Relaxed structures: Pbcn AlTaO4(001) on Pnma GeS(100)

1 cell of AlTaO4(001) on 3 of GeS(100), with [100] along [001]; the film is strained by −1.2% and −4.0% in the plane and +2.2% along its normal. The learned potential PET-MAD placed the film on the substrate, for up to three pairs of terminations. DFT then relaxed up to 6 Å on each side of the interface, with the rest of the substrate held and the rest of the film rigid, and the same atoms of each slab alone.

The interface (16 Al, 30 Ge, 64 O, 30 S and 16 Ta atoms), relaxed in r2SCAN+rVV10:
156
Lattice="0 4.4093 0 -10.8062 0 0 0 0 60.48" pbc="T T F"
Ge -8.105 2.646 7.473
Ge -4.503 2.646 7.473
Ge -0.901 2.646 7.473
S -9.903 4.247 7.784
S -6.301 4.247 7.784
S -2.699 4.247 7.784
S -8.101 2.056 9.815
S -4.499 2.056 9.815
S -0.897 2.056 9.815
Ge -9.902 0.457 10.116
Ge -6.3 0.457 10.116
Ge -2.698 0.457 10.116
Ge -8.105 3.83 12.838
Ge -4.503 3.83 12.838
Ge -0.9 3.83 12.838
S -9.906 2.235 13.133
S -6.304 2.235 13.133
S -2.702 2.235 13.133
S -8.105 0.03 15.203
S -4.503 0.03 15.203
S -0.9 0.03 15.203
Ge -9.906 1.626 15.498
Ge -6.304 1.626 15.498
Ge -2.702 1.626 15.498
Ge -8.105 2.784 18.097
Ge -4.503 2.784 18.097
Ge -0.9 2.784 18.097
S -9.906 4.379 18.393
S -6.304 4.379 18.393
S -2.702 4.379 18.393
S -8.105 2.174 20.462
S -4.503 2.174 20.462
S -0.9 2.174 20.462
Ge -9.906 0.579 20.758
Ge -6.304 0.579 20.758
Ge -2.702 0.579 20.758
Ge -8.105 3.83 23.357
Ge -4.503 3.83 23.357
Ge -0.9 3.83 23.357
S -9.906 2.235 23.652
S -6.304 2.235 23.652
S -2.702 2.235 23.652
S -8.105 0.03 25.722
S -4.503 0.03 25.722
S -0.9 0.03 25.722
Ge -9.906 1.626 26.017
Ge -6.304 1.626 26.017
Ge -2.702 1.626 26.017
Ge -8.091 2.668 28.694
Ge -4.473 2.677 28.688
Ge -0.893 2.679 28.699
S -9.889 4.279 28.943
S -6.287 4.276 28.952
S -2.684 4.282 28.986
S -8.084 2.05 31.05
S -4.49 2.053 31.037
S -0.877 2.058 31.055
Ge -9.883 0.439 31.284
Ge -6.284 0.444 31.279
Ge -2.686 0.464 31.345
O -8.081 0.518 33.986
O -2.672 1.791 33.97
O -10.722 1.085 34.131
O -5.316 1.212 34.127
Al -9.481 0.065 34.973
Ta -6.569 0.226 35.023
Ta -1.171 2.058 35.036
Al -4.074 2.221 34.971
O -5.415 3.231 35.705
O -0.013 3.46 35.703
O -8.192 3.32 35.817
O -2.787 3.363 35.825
O -4.155 1.248 36.548
O -9.565 1.026 36.552
O -1.392 1.061 36.622
O -6.794 1.211 36.62
Al -0.07 0.006 37.382
Ta -8.406 2.276 37.405
Al -5.468 2.264 37.377
Ta -3.001 4.408 37.419
O -6.812 3.25 38.198
O -1.411 3.432 38.205
O -4.222 3.275 38.277
O -9.62 3.409 38.274
O -8.18 1.031 39.02
O -0.012 1.059 38.959
O -5.412 1.218 38.959
O -2.775 1.247 39.023
Al -9.521 0.038 39.828
Ta -6.619 0.029 39.82
Al -4.118 2.243 39.834
Ta -1.216 2.234 39.843
O -2.787 3.258 40.648
O -8.187 3.431 40.643
O -5.42 3.269 40.696
O -0.007 3.425 40.693
O -1.411 1.048 41.445
O -9.591 1.055 41.396
O -6.811 1.222 41.441
O -4.177 1.208 41.391
Ta -8.381 2.241 42.246
Ta -2.978 0.037 42.269
Al -0.075 0.03 42.26
Al -5.478 2.235 42.256
O -6.813 3.253 43.07
O -4.187 3.258 43.118
O -9.579 3.414 43.124
O -1.409 3.426 43.076
O -0.018 1.065 43.819
O -5.411 1.22 43.823
O -8.19 1.054 43.866
O -2.784 1.224 43.872
Al -9.521 0.038 44.681
Ta -6.619 0.029 44.673
Al -4.118 2.243 44.687
Ta -1.216 2.234 44.696
O -5.42 3.269 45.549
O -2.787 3.258 45.5
O -8.187 3.431 45.496
O -0.007 3.425 45.545
O -9.591 1.055 46.249
O -4.177 1.208 46.244
O -1.411 1.048 46.297
O -6.811 1.222 46.293
Ta -2.978 0.037 47.122
Al -0.075 0.03 47.113
Ta -8.381 2.241 47.099
Al -5.478 2.235 47.109
O -6.821 3.228 47.924
O -1.418 3.447 47.926
O -4.181 3.258 47.978
O -9.583 3.417 47.981
O -8.201 1.046 48.74
O -10.787 1.067 48.673
O -5.379 1.202 48.67
O -2.797 1.227 48.748
Ta -6.606 0.077 49.524
Ta -1.198 2.197 49.533
Al -9.536 0.057 49.565
Al -4.137 2.217 49.568
O -2.808 3.26 50.325
O -8.211 3.425 50.327
O -5.445 3.244 50.396
O -0.041 3.441 50.399
O -6.798 1.126 51.108
O -1.398 1.149 51.114
O -9.585 1 51.279
O -4.18 1.276 51.28
Ta -8.445 2.427 51.908
Ta -3.042 4.255 51.906
Al -5.539 2.288 51.987
Al -0.131 4.394 51.99
O -4.313 3.325 52.838
O -9.713 3.361 52.842
O -6.956 2.659 52.995
O -1.553 4.022 52.995

The strained slab of Pbcn AlTaO4(001) alone (16 Al, 64 O and 16 Ta atoms), relaxed in r2SCAN+rVV10:
96
Lattice="0 4.4093 0 -10.8062 0 0 0 0 33.6" pbc="T T F"
O -8.053 0.436 7.288
O -2.651 1.78 7.288
O -10.702 1.069 7.436
O -5.298 1.146 7.439
Al -9.47 0.048 8.29
Al -4.064 2.166 8.295
Ta -6.558 0.195 8.361
Ta -1.156 2.018 8.362
O -5.415 3.183 9.014
O -0.011 3.439 9.013
O -8.192 3.299 9.16
O -2.788 3.323 9.165
O -9.564 1.004 9.872
O -4.158 1.208 9.876
O -1.391 1.027 9.951
O -6.795 1.186 9.951
Ta -8.405 2.249 10.738
Al -5.465 2.233 10.705
Ta -2.996 4.371 10.748
Al -0.066 4.388 10.707
O -6.809 3.222 11.527
O -1.405 3.403 11.535
O -4.223 3.245 11.606
O -9.62 3.384 11.602
O -0.01 1.032 12.287
O -5.413 1.189 12.289
O -8.18 1.003 12.353
O -2.774 1.219 12.354
Al -9.522 0.009 13.158
Al -4.118 2.213 13.165
Ta -1.216 2.204 13.174
Ta -6.62 4.409 13.15
O -5.421 3.24 14.027
O -2.787 3.229 13.978
O -8.188 3.401 13.973
O -0.008 3.395 14.023
O -9.591 1.025 14.727
O -4.178 1.178 14.722
O -1.411 1.018 14.775
O -6.812 1.192 14.771
Ta -2.978 0.008 15.6
Al -0.076 0.001 15.591
Ta -8.381 2.212 15.576
Al -5.479 2.206 15.586
O -6.814 3.224 16.401
O -4.187 3.228 16.449
O -1.41 3.397 16.406
O -9.579 3.385 16.454
O -0.018 1.035 17.149
O -8.19 1.024 17.197
O -5.412 1.191 17.154
O -2.784 1.195 17.202
Al -9.522 0.009 18.011
Al -4.118 2.213 18.017
Ta -1.216 2.204 18.027
Ta -6.62 4.409 18.003
O -2.787 3.229 18.831
O -8.188 3.401 18.826
O -5.421 3.24 18.88
O -0.008 3.395 18.876
O -9.591 1.025 19.58
O -1.411 1.018 19.628
O -6.812 1.192 19.624
O -4.178 1.178 19.575
Al -0.076 0.001 20.444
Ta -8.381 2.212 20.429
Al -5.479 2.206 20.439
Ta -2.978 0.008 20.453
O -6.822 3.199 21.255
O -4.182 3.228 21.309
O -9.584 3.388 21.311
O -1.418 3.418 21.256
O -10.788 1.037 22.004
O -5.38 1.173 22.001
O -8.201 1.016 22.071
O -2.798 1.197 22.078
Al -9.537 0.028 22.895
Ta -6.607 0.048 22.854
Al -4.138 2.187 22.898
Ta -1.198 2.167 22.863
O -5.445 3.214 23.726
O -2.809 3.231 23.655
O -8.211 3.395 23.658
O -0.041 3.411 23.73
O -6.799 1.096 24.439
O -1.398 1.119 24.445
O -9.586 0.97 24.609
O -4.181 1.246 24.611
Ta -8.445 2.397 25.238
Ta -3.042 4.225 25.237
Al -5.539 2.259 25.317
Al -0.132 4.364 25.321
O -9.713 3.332 26.172
O -4.314 3.295 26.168
O -6.957 2.63 26.325
O -1.554 3.993 26.325
